Relaxed structures from a DFT study of the gas-phase oxidative addition RhCl(CO)2 + H2O → RhH(OH)Cl(CO)2

They can include metastable forms and fragments. Learned potentials proposed many of the starting structures.

A free molecule (2 C, 1 Cl, 2 H, 3 O and 1 Rh atoms, singlet), relaxed in ωB97X-D3(BJ):
9
pbc="F F F"
Rh -0.092 -0.167 -0.104
C -1.235 0.128 1.429
O -1.906 0.241 2.332
C 0.314 1.679 -0.5
O 0.603 2.742 -0.746
Cl -0.444 -2.407 0.205
H 1.008 -0.141 0.915
O 0.846 -0.555 -1.739
H 0.907 -1.52 -1.792

The reactants' complex (2 C, 1 Cl, 2 H, 3 O and 1 Rh atoms, singlet), relaxed in ωB97X-D3(BJ):
9
pbc="F F F"
Rh -0.007 0.176 0.224
C -0.689 1.652 1.09
O -1.113 2.543 1.655
C -0.086 1.037 -1.433
O -0.125 1.554 -2.448
Cl 0.169 -1.012 2.204
O 0.808 -1.665 -0.556
H 0.878 -2.1 0.321
H 0.166 -2.186 -1.059
